Relaxed structures from a DFT study of an adlayer of NH on Al-terminated Al3Ta(110)

They can include metastable forms and reference structures, such as a clean host or a free molecule. Learned potentials proposed many of the starting structures, and made any amorphous part.

A slab (Al66H15N15Ta18), relaxed in rev-vdW-DF2 with the first 48 atoms held:
114
Lattice="10.8783 0 0 -2.7196 12.8247 0 0 0 25" pbc="T T F"
Al 1.36 2.138 6
Al 4.079 2.138 6
Al 6.799 2.138 6
Al 9.518 2.138 6
Al -1.36 6.412 6
Al 1.36 6.412 6
Al 4.079 6.412 6
Al 6.799 6.412 6
Al -1.36 10.687 6
Al 1.36 10.687 6
Al 4.079 10.687 6
Al 6.799 10.687 6
Al 0 0 7.36
Ta 2.72 0 7.36
Al 5.439 0 7.36
Ta 8.159 0 7.36
Ta 0 4.275 7.36
Al 2.72 4.275 7.36
Ta 5.439 4.275 7.36
Al 8.159 4.275 7.36
Al 0 8.55 7.36
Ta 2.72 8.55 7.36
Al 5.439 8.55 7.36
Ta 8.159 8.55 7.36
Al 1.36 2.138 8.72
Al 4.079 2.138 8.72
Al 6.799 2.138 8.72
Al 9.518 2.138 8.72
Al -1.36 6.412 8.72
Al 1.36 6.412 8.72
Al 4.079 6.412 8.72
Al 6.799 6.412 8.72
Al -1.36 10.687 8.72
Al 1.36 10.687 8.72
Al 4.079 10.687 8.72
Al 6.799 10.687 8.72
Ta 0 0 10.079
Al 2.72 0 10.079
Ta 5.439 0 10.079
Al 8.159 0 10.079
Al 0 4.275 10.079
Ta 2.72 4.275 10.079
Al 5.439 4.275 10.079
Ta 8.159 4.275 10.079
Ta 0 8.55 10.079
Al 2.72 8.55 10.079
Ta 5.439 8.55 10.079
Al 8.159 8.55 10.079
Al 4.138 2.141 11.418
Al 1.356 6.416 11.447
Al -1.316 10.635 11.44
Al 6.768 10.664 11.427
Al 1.427 2.125 11.502
Al 6.828 2.117 11.502
Al 9.594 2.081 11.472
Al 6.764 6.415 11.459
Al 9.516 6.393 11.479
Al 1.377 10.683 11.466
Al 4.057 10.714 11.517
Al 4.081 6.425 11.554
Al 5.374 8.614 12.733
Al -2.641 12.504 12.701
Al 8.282 3.962 12.758
Al 2.772 4.354 12.828
Ta 8.096 8.543 12.773
Ta 2.655 8.592 12.786
Ta 0.079 12.757 12.837
Ta 5.491 12.761 12.795
Ta 0.111 4.205 12.935
Ta 5.496 4.295 12.94
Al -0.046 8.543 12.851
Al 2.771 12.756 12.881
Al 3.975 2.199 13.973
Al 1.052 1.745 14.094
Al 1.439 6.385 14.067
Al 9.146 6.355 14.126
N 10.243 0.572 14.208
N 7.603 4.998 14.165
Al 6.627 6.62 14.212
Al 1.481 10.58 14.296
Al 6.811 1.78 14.461
Al -1.637 10.315 14.453
Al 9.43 2.237 14.632
N -0.157 11.386 14.6
N 5.442 11.472 14.557
N 2.644 1.291 14.826
N 5.423 2.956 14.8
N -0.155 5.781 14.753
N 5.024 5.872 14.761
N 0.138 3.124 14.893
Al 4.211 7.533 14.919
Al 6.61 9.932 14.892
Al 4.001 10.295 14.893
N 8.022 7.562 14.96
H 7.547 12.748 15.017
H 7.593 4.469 15.051
N 2.423 7.52 15.095
H 5.542 12.1 15.375
H -0.12 11.853 15.513
H 5.095 5.351 15.647
H 2.806 0.854 15.737
H 5.352 3.38 15.73
H 0.52 3.615 15.699
H -0.134 5.359 15.687
H 1.962 8.174 15.732
H 8.196 8.188 15.749
N 8.06 2.028 15.776
N 5.137 8.949 15.771
N 8.084 10.458 15.84
N 2.519 10.819 15.771
H 2.422 11.488 16.536
H 7.896 2.536 16.647
H 5.174 8.964 16.8
H 8.15 10.906 16.754

A slab (Al66H15N15Ta18), relaxed in rev-vdW-DF2 with the first 48 atoms held:
114
Lattice="10.8783 0 0 -2.7196 12.8247 0 0 0 25" pbc="T T F"
Al 1.36 2.138 6
Al 4.079 2.138 6
Al 6.799 2.138 6
Al 9.518 2.138 6
Al -1.36 6.412 6
Al 1.36 6.412 6
Al 4.079 6.412 6
Al 6.799 6.412 6
Al -1.36 10.687 6
Al 1.36 10.687 6
Al 4.079 10.687 6
Al 6.799 10.687 6
Al 0 0 7.36
Ta 2.72 0 7.36
Al 5.439 0 7.36
Ta 8.159 0 7.36
Ta 0 4.275 7.36
Al 2.72 4.275 7.36
Ta 5.439 4.275 7.36
Al 8.159 4.275 7.36
Al 0 8.55 7.36
Ta 2.72 8.55 7.36
Al 5.439 8.55 7.36
Ta 8.159 8.55 7.36
Al 1.36 2.138 8.72
Al 4.079 2.138 8.72
Al 6.799 2.138 8.72
Al 9.518 2.138 8.72
Al -1.36 6.412 8.72
Al 1.36 6.412 8.72
Al 4.079 6.412 8.72
Al 6.799 6.412 8.72
Al -1.36 10.687 8.72
Al 1.36 10.687 8.72
Al 4.079 10.687 8.72
Al 6.799 10.687 8.72
Ta 0 0 10.079
Al 2.72 0 10.079
Ta 5.439 0 10.079
Al 8.159 0 10.079
Al 0 4.275 10.079
Ta 2.72 4.275 10.079
Al 5.439 4.275 10.079
Ta 8.159 4.275 10.079
Ta 0 8.55 10.079
Al 2.72 8.55 10.079
Ta 5.439 8.55 10.079
Al 8.159 8.55 10.079
Al 4.102 2.058 11.404
Al 6.827 6.373 11.384
Al -1.347 10.639 11.396
Al 1.37 2.142 11.494
Al 6.825 2.118 11.491
Al 9.523 2.192 11.475
Al -1.341 6.422 11.498
Al 4.086 6.413 11.483
Al 1.358 6.474 11.477
Al 1.364 10.695 11.505
Al 6.791 10.687 11.481
Al 4.071 10.752 11.491
Ta 5.467 4.21 12.732
Al 5.454 8.385 12.748
Al 2.79 4.161 12.754
Al 8.169 4.238 12.803
Ta 0.044 4.326 12.839
Al -0.003 8.512 12.849
Ta 2.738 8.598 12.831
Al 8.169 12.736 12.763
Ta -0.053 12.751 12.834
Ta 8.228 0.038 12.895
Ta 8.144 8.469 12.871
Al 2.697 12.781 12.935
Al 4.172 2.111 14.033
Al 6.621 6.329 13.972
Al -1.548 10.645 13.979
Al 1.024 2.023 14.129
Al 6.417 10.557 14.119
N 10.106 0.993 14.2
N 2.085 5.216 14.179
Al 3.727 6.344 14.158
N 4.779 9.468 14.185
Al 1.423 10.519 14.393
Al -1.264 6.137 14.452
N 5.717 1.076 14.577
Al 6.671 2.679 14.589
N 2.628 1.394 14.748
Al 9.394 2.682 14.701
Al 1.233 6.844 14.691
N 8.083 7.067 14.745
Al 3.925 11.069 14.68
N 5.207 5.552 14.829
N 7.915 9.863 14.843
N -0.121 11.396 14.783
N 5.477 12.011 14.901
H 10.171 0.372 15.026
N 0.157 3.413 14.987
H 2.103 4.601 15.009
N 2.799 7.722 14.981
H 4.773 8.84 15.005
H 5.661 0.503 15.43
H 8.004 7.54 15.648
H 5.729 12.661 15.648
H 2.699 0.946 15.667
H 0.324 4.157 15.67
H 5.282 5.082 15.731
H 2.907 8.483 15.658
H -0.181 11.876 15.683
N 7.988 2.684 15.84
N -0.094 6.433 15.836
H 8.028 9.44 15.766
N 2.586 10.721 15.819
H -0.351 7.042 16.616
H 8.028 3.29 16.662
H 2.339 11.222 16.673

A slab (Al66H15N15Ta18), relaxed in rev-vdW-DF2 with the first 48 atoms held:
114
Lattice="10.8783 0 0 -2.7196 12.8247 0 0 0 25" pbc="T T F"
Al 1.36 2.138 6
Al 4.079 2.138 6
Al 6.799 2.138 6
Al 9.518 2.138 6
Al -1.36 6.412 6
Al 1.36 6.412 6
Al 4.079 6.412 6
Al 6.799 6.412 6
Al -1.36 10.687 6
Al 1.36 10.687 6
Al 4.079 10.687 6
Al 6.799 10.687 6
Al 0 0 7.36
Ta 2.72 0 7.36
Al 5.439 0 7.36
Ta 8.159 0 7.36
Ta 0 4.275 7.36
Al 2.72 4.275 7.36
Ta 5.439 4.275 7.36
Al 8.159 4.275 7.36
Al 0 8.55 7.36
Ta 2.72 8.55 7.36
Al 5.439 8.55 7.36
Ta 8.159 8.55 7.36
Al 1.36 2.138 8.72
Al 4.079 2.138 8.72
Al 6.799 2.138 8.72
Al 9.518 2.138 8.72
Al -1.36 6.412 8.72
Al 1.36 6.412 8.72
Al 4.079 6.412 8.72
Al 6.799 6.412 8.72
Al -1.36 10.687 8.72
Al 1.36 10.687 8.72
Al 4.079 10.687 8.72
Al 6.799 10.687 8.72
Ta 0 0 10.079
Al 2.72 0 10.079
Ta 5.439 0 10.079
Al 8.159 0 10.079
Al 0 4.275 10.079
Ta 2.72 4.275 10.079
Al 5.439 4.275 10.079
Ta 8.159 4.275 10.079
Ta 0 8.55 10.079
Al 2.72 8.55 10.079
Ta 5.439 8.55 10.079
Al 8.159 8.55 10.079
Al 6.818 6.364 11.399
Al -1.341 10.636 11.398
Al 1.385 2.14 11.476
Al 4.114 2.051 11.461
Al 6.825 2.102 11.504
Al 9.522 2.194 11.464
Al -1.354 6.421 11.502
Al 4.087 6.398 11.486
Al 1.359 6.47 11.474
Al 1.374 10.701 11.518
Al 6.793 10.684 11.479
Al 4.075 10.755 11.478
Ta 5.481 4.173 12.74
Al -2.689 12.717 12.729
Al 5.443 0.017 12.828
Al 2.805 4.117 12.774
Al 8.151 4.235 12.805
Ta 0.036 4.33 12.831
Al 5.428 8.391 12.773
Al -0.022 8.486 12.847
Ta 2.729 8.601 12.832
Ta 8.245 0.068 12.874
Ta 8.118 8.471 12.877
Ta -0.025 12.749 12.873
Al 6.587 6.326 13.996
Al -1.557 10.636 13.977
N 10.094 0.995 14.142
Al 0.967 2.043 14.086
Al 6.367 10.583 14.11
N 2.091 5.207 14.167
Al 3.736 6.332 14.154
N 4.705 9.547 14.157
Al 4.108 2.119 14.295
Al 1.414 10.431 14.445
Al -1.286 6.109 14.485
Al 9.363 2.717 14.632
N 2.485 1.286 14.693
Al 1.234 6.831 14.679
N 8.069 7.067 14.741
Al 3.884 11.208 14.659
N 5.194 5.492 14.846
N 7.875 9.886 14.83
N -0.108 11.365 14.778
N 0.142 3.425 14.95
N 5.471 12.08 14.897
H 10.161 0.388 14.979
Al 6.494 2.978 15.02
H 2.096 4.6 15.005
N 2.803 7.71 14.977
H 4.676 8.945 14.997
H 2.537 0.897 15.641
H 7.993 7.536 15.647
H 0.285 4.14 15.667
H 2.921 8.448 15.677
H -0.17 11.841 15.681
H 5.759 12.687 15.666
N 5.048 2.289 15.84
H 5.167 5.048 15.768
N -0.09 6.434 15.83
H 7.972 9.461 15.756
N 2.599 10.732 15.827
N 8.079 2.907 15.859
H -0.326 7.011 16.639
H 2.299 11.353 16.583
H 5.018 1.722 16.689
H 8.176 2.623 16.835

A slab (Al66H18N18Ta18), relaxed in rev-vdW-DF2 with the first 48 atoms held:
120
Lattice="10.8783 0 0 -2.7196 12.8247 0 0 0 25" pbc="T T F"
Al 1.36 2.138 6
Al 4.079 2.138 6
Al 6.799 2.138 6
Al 9.518 2.138 6
Al -1.36 6.412 6
Al 1.36 6.412 6
Al 4.079 6.412 6
Al 6.799 6.412 6
Al -1.36 10.687 6
Al 1.36 10.687 6
Al 4.079 10.687 6
Al 6.799 10.687 6
Al 0 0 7.36
Ta 2.72 0 7.36
Al 5.439 0 7.36
Ta 8.159 0 7.36
Ta 0 4.275 7.36
Al 2.72 4.275 7.36
Ta 5.439 4.275 7.36
Al 8.159 4.275 7.36
Al 0 8.55 7.36
Ta 2.72 8.55 7.36
Al 5.439 8.55 7.36
Ta 8.159 8.55 7.36
Al 1.36 2.138 8.72
Al 4.079 2.138 8.72
Al 6.799 2.138 8.72
Al 9.518 2.138 8.72
Al -1.36 6.412 8.72
Al 1.36 6.412 8.72
Al 4.079 6.412 8.72
Al 6.799 6.412 8.72
Al -1.36 10.687 8.72
Al 1.36 10.687 8.72
Al 4.079 10.687 8.72
Al 6.799 10.687 8.72
Ta 0 0 10.079
Al 2.72 0 10.079
Ta 5.439 0 10.079
Al 8.159 0 10.079
Al 0 4.275 10.079
Ta 2.72 4.275 10.079
Al 5.439 4.275 10.079
Ta 8.159 4.275 10.079
Ta 0 8.55 10.079
Al 2.72 8.55 10.079
Ta 5.439 8.55 10.079
Al 8.159 8.55 10.079
Al 4.014 2.127 11.446
Al 6.734 6.402 11.446
Al -1.425 10.677 11.446
Al 6.786 2.168 11.465
Al 9.498 2.193 11.477
Al 9.505 6.443 11.465
Al 1.339 6.468 11.477
Al 1.347 10.718 11.465
Al 4.059 10.743 11.477
Al 1.309 2.148 11.572
Al 4.029 6.423 11.572
Al 6.748 10.698 11.572
Al 10.774 0.065 12.715
Al 5.284 0.233 12.72
Al 2.615 4.339 12.715
Al 8.004 4.508 12.72
Al 5.335 8.614 12.715
Al -0.155 8.783 12.72
Ta 5.346 4.184 12.796
Ta 8.065 8.459 12.796
Ta -0.094 12.734 12.796
Ta 8.083 0.159 12.857
Ta -0.076 4.434 12.857
Ta 2.644 8.709 12.857
Al 9.791 2.123 14.327
Al 1.866 2.183 14.313
N 3.333 3.58 14.327
N 8.801 3.763 14.285
Al 1.632 6.398 14.327
Al 4.586 6.457 14.313
N 6.052 7.855 14.327
N 0.642 8.037 14.285
Al 4.351 10.673 14.327
Al 7.305 10.732 14.313
N -2.107 12.13 14.327
N 3.362 12.312 14.285
Al 7.109 2.627 14.523
Al -1.049 6.902 14.522
Al 1.67 11.177 14.522
N 8.295 1.109 14.734
N 0.136 5.384 14.734
N 2.856 9.659 14.734
N 3.16 0.898 14.837
Al 4.498 2.18 14.786
N 5.879 5.173 14.837
Al 7.218 6.455 14.786
N 8.599 9.448 14.837
Al -0.941 10.73 14.786
H 0.507 0.046 15.046
H 3.227 4.321 15.046
H 5.946 8.596 15.046
H 6.18 0.131 15.087
H 8.899 4.406 15.087
H 0.74 8.681 15.087
N 0.388 2.186 15.373
N 3.108 6.461 15.373
N 5.828 10.736 15.373
H 8.155 0.476 15.525
H -0.004 4.751 15.525
H 2.716 9.026 15.525
H 3.031 0.248 15.624
H 5.751 4.523 15.624
H 8.47 8.798 15.624
N 5.903 2.394 15.902
N 8.622 6.669 15.902
N 0.464 10.944 15.902
H 0.41 2.052 16.386
H 3.13 6.327 16.386
H 5.849 10.602 16.386
H 6.079 1.968 16.814
H 8.799 6.242 16.813
H 0.64 10.517 16.813

A slab (Al66H18N18Ta18), relaxed in rev-vdW-DF2 with the first 48 atoms held:
120
Lattice="10.8783 0 0 -2.7196 12.8247 0 0 0 25" pbc="T T F"
Al 1.36 2.138 6
Al 4.079 2.138 6
Al 6.799 2.138 6
Al 9.518 2.138 6
Al -1.36 6.412 6
Al 1.36 6.412 6
Al 4.079 6.412 6
Al 6.799 6.412 6
Al -1.36 10.687 6
Al 1.36 10.687 6
Al 4.079 10.687 6
Al 6.799 10.687 6
Al 0 0 7.36
Ta 2.72 0 7.36
Al 5.439 0 7.36
Ta 8.159 0 7.36
Ta 0 4.275 7.36
Al 2.72 4.275 7.36
Ta 5.439 4.275 7.36
Al 8.159 4.275 7.36
Al 0 8.55 7.36
Ta 2.72 8.55 7.36
Al 5.439 8.55 7.36
Ta 8.159 8.55 7.36
Al 1.36 2.138 8.72
Al 4.079 2.138 8.72
Al 6.799 2.138 8.72
Al 9.518 2.138 8.72
Al -1.36 6.412 8.72
Al 1.36 6.412 8.72
Al 4.079 6.412 8.72
Al 6.799 6.412 8.72
Al -1.36 10.687 8.72
Al 1.36 10.687 8.72
Al 4.079 10.687 8.72
Al 6.799 10.687 8.72
Ta 0 0 10.079
Al 2.72 0 10.079
Ta 5.439 0 10.079
Al 8.159 0 10.079
Al 0 4.275 10.079
Ta 2.72 4.275 10.079
Al 5.439 4.275 10.079
Ta 8.159 4.275 10.079
Ta 0 8.55 10.079
Al 2.72 8.55 10.079
Ta 5.439 8.55 10.079
Al 8.159 8.55 10.079
Al 4.11 2.138 11.397
Al 9.582 2.069 11.443
Al 6.78 6.411 11.436
Al -1.338 10.646 11.397
Al 1.387 2.139 11.5
Al 6.822 2.113 11.468
Al 1.354 6.425 11.481
Al 9.509 6.39 11.491
Al 4.116 6.464 11.524
Al 1.38 10.703 11.486
Al 4.073 10.727 11.487
Al 6.785 10.664 11.459
Al 2.937 4.356 12.678
Al 0.134 8.604 12.727
Al 5.402 8.628 12.731
Al 5.342 0.01 12.767
Al 8.262 3.875 12.8
Ta 8.106 8.504 12.834
Ta 2.742 8.599 12.782
Al 8.155 12.411 12.8
Ta 5.481 12.766 12.807
Ta 5.538 4.259 12.932
Ta -0.044 12.741 12.864
Ta 0.11 4.251 13.02
Al 3.932 2.145 13.941
Al 0.888 1.75 14.064
Al 8.987 6.214 14.103
N -1.043 9.013 14.07
N 6.536 0.412 14.153
N 10.02 0.671 14.205
N 1.989 4.755 14.155
N 7.458 4.96 14.154
Al 1.386 6.494 14.241
Al 6.5 6.603 14.155
Al 1.552 10.573 14.305
N 5.566 11.323 14.521
Al -1.524 10.721 14.599
Al 6.73 2.118 14.731
N 4.92 5.852 14.733
N 2.508 1.447 14.814
Al 9.344 2.35 14.766
N -0.28 5.939 14.811
N 0.07 11.562 14.764
N 5.207 3.062 14.882
Al 4.168 7.515 14.941
N 7.886 7.498 14.928
H -0.923 8.433 14.911
Al 6.69 9.828 14.935
Al 4.101 10.2 14.857
H 3.626 12.58 14.934
H 10.069 0.023 15.014
N 0.055 3.151 14.969
H 2.181 4.218 15.005
H 7.456 4.507 15.083
N 2.388 7.698 15.164
H 5.6 11.949 15.346
H 5.064 5.35 15.621
H 0.308 12.113 15.588
H 4.928 3.565 15.727
H -0.247 5.464 15.721
H 8.137 8.068 15.74
N 2.66 10.831 15.727
H 2.624 1.062 15.756
H 0.499 3.622 15.755
H 2.046 8.44 15.779
N 5.189 8.866 15.792
N 8.118 10.473 15.901
N 8.021 2.284 15.98
H 2.525 11.296 16.624
H 7.97 11.075 16.712
H 7.974 2.912 16.782
H 5.199 8.881 16.82

A slab (Al66H18N18Ta18), relaxed in rev-vdW-DF2 with the first 48 atoms held:
120
Lattice="10.8783 0 0 -2.7196 12.8247 0 0 0 25" pbc="T T F"
Al 1.36 2.138 6
Al 4.079 2.138 6
Al 6.799 2.138 6
Al 9.518 2.138 6
Al -1.36 6.412 6
Al 1.36 6.412 6
Al 4.079 6.412 6
Al 6.799 6.412 6
Al -1.36 10.687 6
Al 1.36 10.687 6
Al 4.079 10.687 6
Al 6.799 10.687 6
Al 0 0 7.36
Ta 2.72 0 7.36
Al 5.439 0 7.36
Ta 8.159 0 7.36
Ta 0 4.275 7.36
Al 2.72 4.275 7.36
Ta 5.439 4.275 7.36
Al 8.159 4.275 7.36
Al 0 8.55 7.36
Ta 2.72 8.55 7.36
Al 5.439 8.55 7.36
Ta 8.159 8.55 7.36
Al 1.36 2.138 8.72
Al 4.079 2.138 8.72
Al 6.799 2.138 8.72
Al 9.518 2.138 8.72
Al -1.36 6.412 8.72
Al 1.36 6.412 8.72
Al 4.079 6.412 8.72
Al 6.799 6.412 8.72
Al -1.36 10.687 8.72
Al 1.36 10.687 8.72
Al 4.079 10.687 8.72
Al 6.799 10.687 8.72
Ta 0 0 10.079
Al 2.72 0 10.079
Ta 5.439 0 10.079
Al 8.159 0 10.079
Al 0 4.275 10.079
Ta 2.72 4.275 10.079
Al 5.439 4.275 10.079
Ta 8.159 4.275 10.079
Ta 0 8.55 10.079
Al 2.72 8.55 10.079
Ta 5.439 8.55 10.079
Al 8.159 8.55 10.079
Al 9.595 2.135 11.427
Al 1.436 6.41 11.427
Al 4.155 10.685 11.428
Al 1.399 2.128 11.498
Al 4.122 2.086 11.454
Al 6.794 2.094 11.51
Al 4.119 6.402 11.498
Al 6.842 6.361 11.454
Al 9.514 6.368 11.51
Al -1.317 10.636 11.454
Al 1.355 10.643 11.51
Al 6.839 10.678 11.498
Al 8.324 3.938 12.741
Al 2.809 4.144 12.698
Al 0.164 8.211 12.741
Al 5.528 8.419 12.698
Al 2.885 12.489 12.741
Al -2.63 12.695 12.698
Ta 8.279 0.099 12.799
Ta 0.121 4.374 12.799
Ta 2.84 8.648 12.799
Ta 5.49 4.21 12.944
Ta 8.209 8.485 12.944
Ta 0.051 12.761 12.944
Al 0.779 2.063 14.122
Al 3.972 2.117 14.147
Al 3.498 6.337 14.122
Al 6.692 6.391 14.146
Al 6.217 10.613 14.122
Al -1.467 10.666 14.146
N 4.912 0.43 14.311
N 10.229 0.649 14.296
N 7.632 4.705 14.311
N 2.07 4.923 14.297
N -0.526 8.98 14.311
N 4.79 9.198 14.296
Al 6.572 1.527 14.633
Al 9.291 5.803 14.632
Al 1.133 10.076 14.633
N 5.421 3.044 14.783
N 8.14 7.32 14.783
N -0.018 11.594 14.782
N 2.371 1.616 14.869
Al 9.105 2.049 14.872
N -0.413 3.316 14.86
N 5.09 5.891 14.869
Al 0.947 6.323 14.872
N 2.307 7.59 14.86
N 7.81 10.166 14.868
Al 3.666 10.598 14.872
N 5.026 11.866 14.86
H 2.235 4.23 15.045
H 4.954 8.505 15.044
H 7.675 12.781 15.045
H 7.4 4.092 15.103
H -0.758 8.366 15.103
H 1.96 12.642 15.104
H 5.453 3.58 15.651
H -0.233 3.941 15.658
H 8.172 7.854 15.652
H 2.487 8.215 15.659
H 0.014 12.129 15.65
H 5.206 12.491 15.658
H 2.386 1.193 15.806
H 5.106 5.468 15.806
H 7.825 9.742 15.804
N 7.767 1.743 16.039
N -0.393 6.018 16.039
N 2.327 10.292 16.039
H 7.605 2.114 16.976
H -0.556 6.391 16.975
H 2.164 10.664 16.976

A slab (Al66H18N18Ta18), relaxed in rev-vdW-DF2 with the first 48 atoms held:
120
Lattice="10.8783 0 0 -2.7196 12.8247 0 0 0 25" pbc="T T F"
Al 1.36 2.138 6
Al 4.079 2.138 6
Al 6.799 2.138 6
Al 9.518 2.138 6
Al -1.36 6.412 6
Al 1.36 6.412 6
Al 4.079 6.412 6
Al 6.799 6.412 6
Al -1.36 10.687 6
Al 1.36 10.687 6
Al 4.079 10.687 6
Al 6.799 10.687 6
Al 0 0 7.36
Ta 2.72 0 7.36
Al 5.439 0 7.36
Ta 8.159 0 7.36
Ta 0 4.275 7.36
Al 2.72 4.275 7.36
Ta 5.439 4.275 7.36
Al 8.159 4.275 7.36
Al 0 8.55 7.36
Ta 2.72 8.55 7.36
Al 5.439 8.55 7.36
Ta 8.159 8.55 7.36
Al 1.36 2.138 8.72
Al 4.079 2.138 8.72
Al 6.799 2.138 8.72
Al 9.518 2.138 8.72
Al -1.36 6.412 8.72
Al 1.36 6.412 8.72
Al 4.079 6.412 8.72
Al 6.799 6.412 8.72
Al -1.36 10.687 8.72
Al 1.36 10.687 8.72
Al 4.079 10.687 8.72
Al 6.799 10.687 8.72
Ta 0 0 10.079
Al 2.72 0 10.079
Ta 5.439 0 10.079
Al 8.159 0 10.079
Al 0 4.275 10.079
Ta 2.72 4.275 10.079
Al 5.439 4.275 10.079
Ta 8.159 4.275 10.079
Ta 0 8.55 10.079
Al 2.72 8.55 10.079
Ta 5.439 8.55 10.079
Al 8.159 8.55 10.079
Al 9.581 2.14 11.431
Al 1.428 6.415 11.431
Al 4.164 10.688 11.44
Al 1.392 2.127 11.495
Al 4.116 2.085 11.459
Al 6.794 2.096 11.519
Al -1.35 6.371 11.461
Al 4.121 6.41 11.51
Al 6.825 6.357 11.452
Al -1.314 10.635 11.476
Al 1.36 10.654 11.5
Al 6.858 10.67 11.558
Al 8.3 3.962 12.745
Al 2.784 4.139 12.701
Al 0.182 8.279 12.72
Al 5.571 8.496 12.702
Al 2.881 12.51 12.735
Al -2.635 12.689 12.71
Ta 8.279 0.088 12.798
Ta 0.101 4.378 12.788
Ta 2.83 8.642 12.805
Ta 5.457 4.206 12.948
Ta 8.269 8.395 12.862
Ta 0.045 12.748 12.942
Al 0.762 2.081 14.126
Al 3.484 6.339 14.126
Al 6.657 6.411 14.141
Al 3.954 2.116 14.156
N -0.669 9.011 14.248
N 4.894 0.434 14.308
N 10.214 0.686 14.279
N 7.64 4.758 14.326
N 2.041 4.942 14.289
N 4.857 9.178 14.348
Al 6.318 10.615 14.302
Al -1.6 10.687 14.33
Al 1.099 10.124 14.546
Al 6.561 1.534 14.617
Al 9.25 5.885 14.604
N 5.412 3.05 14.781
Al 0.937 6.365 14.838
N 8.056 7.417 14.761
Al 3.672 10.574 14.821
N -0.063 11.605 14.771
N 4.998 11.874 14.824
N 2.351 1.635 14.882
Al 9.097 2.071 14.872
N -0.43 3.349 14.854
N 5.072 5.865 14.853
N 2.322 7.599 14.88
H 2.195 4.256 15.047
H 7.651 12.782 15.005
H 7.409 4.149 15.122
H -0.779 8.387 15.063
H 4.978 8.468 15.087
H 1.991 12.631 15.104
N 7.793 10.643 15.371
H 8.148 8.063 15.548
H -0.259 3.982 15.646
H 0.046 12.145 15.63
H 5.158 12.49 15.634
H 5.452 3.572 15.658
H 2.467 8.26 15.655
H 2.354 1.206 15.816
H 5.097 5.445 15.791
N 7.751 1.753 16.025
N -0.428 6.117 15.987
N 2.291 10.327 15.959
H 7.762 10.771 16.385
H -0.6 6.53 16.905
H 2.126 10.712 16.892
H 7.577 2.13 16.957

A slab (Al66H21N21Ta18), relaxed in rev-vdW-DF2 with the first 48 atoms held:
126
Lattice="10.8783 0 0 -2.7196 12.8247 0 0 0 25" pbc="T T F"
Al 1.36 2.138 6
Al 4.079 2.138 6
Al 6.799 2.138 6
Al 9.518 2.138 6
Al -1.36 6.412 6
Al 1.36 6.412 6
Al 4.079 6.412 6
Al 6.799 6.412 6
Al -1.36 10.687 6
Al 1.36 10.687 6
Al 4.079 10.687 6
Al 6.799 10.687 6
Al 0 0 7.36
Ta 2.72 0 7.36
Al 5.439 0 7.36
Ta 8.159 0 7.36
Ta 0 4.275 7.36
Al 2.72 4.275 7.36
Ta 5.439 4.275 7.36
Al 8.159 4.275 7.36
Al 0 8.55 7.36
Ta 2.72 8.55 7.36
Al 5.439 8.55 7.36
Ta 8.159 8.55 7.36
Al 1.36 2.138 8.72
Al 4.079 2.138 8.72
Al 6.799 2.138 8.72
Al 9.518 2.138 8.72
Al -1.36 6.412 8.72
Al 1.36 6.412 8.72
Al 4.079 6.412 8.72
Al 6.799 6.412 8.72
Al -1.36 10.687 8.72
Al 1.36 10.687 8.72
Al 4.079 10.687 8.72
Al 6.799 10.687 8.72
Ta 0 0 10.079
Al 2.72 0 10.079
Ta 5.439 0 10.079
Al 8.159 0 10.079
Al 0 4.275 10.079
Ta 2.72 4.275 10.079
Al 5.439 4.275 10.079
Ta 8.159 4.275 10.079
Ta 0 8.55 10.079
Al 2.72 8.55 10.079
Ta 5.439 8.55 10.079
Al 8.159 8.55 10.079
Al 9.466 2.153 11.348
Al 1.307 6.428 11.348
Al 4.026 10.703 11.348
Al 4.086 2.124 11.433
Al 6.806 6.399 11.433
Al -1.353 10.673 11.433
Al 6.76 2.082 11.469
Al 9.48 6.357 11.469
Al 1.321 10.632 11.469
Al 1.388 2.218 11.571
Al 4.107 6.492 11.57
Al 6.827 10.768 11.571
Ta 8.081 0.008 12.7
Al 8.17 4.032 12.741
Ta -0.077 4.282 12.7
Al 0.012 8.307 12.741
Ta 2.642 8.557 12.7
Al 2.731 12.581 12.741
Al 10.686 0.61 13.025
Ta 5.511 4.253 12.961
Al 2.527 4.885 13.025
Ta 8.231 8.528 12.96
Al 5.247 9.161 13.025
Ta 0.072 12.803 12.96
Al 4.4 1.976 14.069
Al 7.12 6.25 14.07
Al -1.039 10.525 14.07
N 3.439 3.676 14.172
N 6.159 7.951 14.172
N -1.999 12.226 14.172
N 9.226 1.002 14.395
Al 1.819 2.452 14.366
N 1.067 5.278 14.395
Al 4.539 6.727 14.366
N 3.787 9.553 14.395
Al 7.258 11.002 14.366
N 9.448 4.084 14.561
N 1.289 8.359 14.561
N 4.009 12.635 14.561
N 6.006 2.608 14.71
N 8.727 6.883 14.71
N 0.568 11.157 14.71
N 2.995 1.07 14.842
H 8.45 4.137 14.848
N 5.714 5.346 14.842
H 0.291 8.412 14.849
N 8.434 9.62 14.842
H 3.01 12.686 14.849
H 9.284 0.257 15.139
H 3.581 4.129 15.091
H 1.127 4.534 15.139
H 6.3 8.404 15.091
H 3.846 8.808 15.139
H -1.858 12.68 15.091
Al 7.417 1.486 15.181
Al -0.741 5.76 15.181
Al 1.979 10.035 15.181
H 5.878 3.194 15.545
H 8.6 7.468 15.545
H 0.44 11.742 15.546
Al 9.841 2.487 15.577
Al 1.682 6.763 15.577
Al 4.402 11.038 15.577
H 2.908 0.618 15.754
N 0.743 2.617 15.842
H 5.627 4.894 15.755
N 3.463 6.892 15.842
H 8.342 9.169 15.754
N 6.183 11.168 15.842
N 8.362 2.14 16.588
N 0.204 6.415 16.589
N 2.924 10.691 16.588
H 1.166 2.283 16.712
H 3.885 6.559 16.712
H 6.604 10.839 16.714
H 8.034 2.598 17.436
H -0.125 6.873 17.435
H 2.594 11.15 17.434
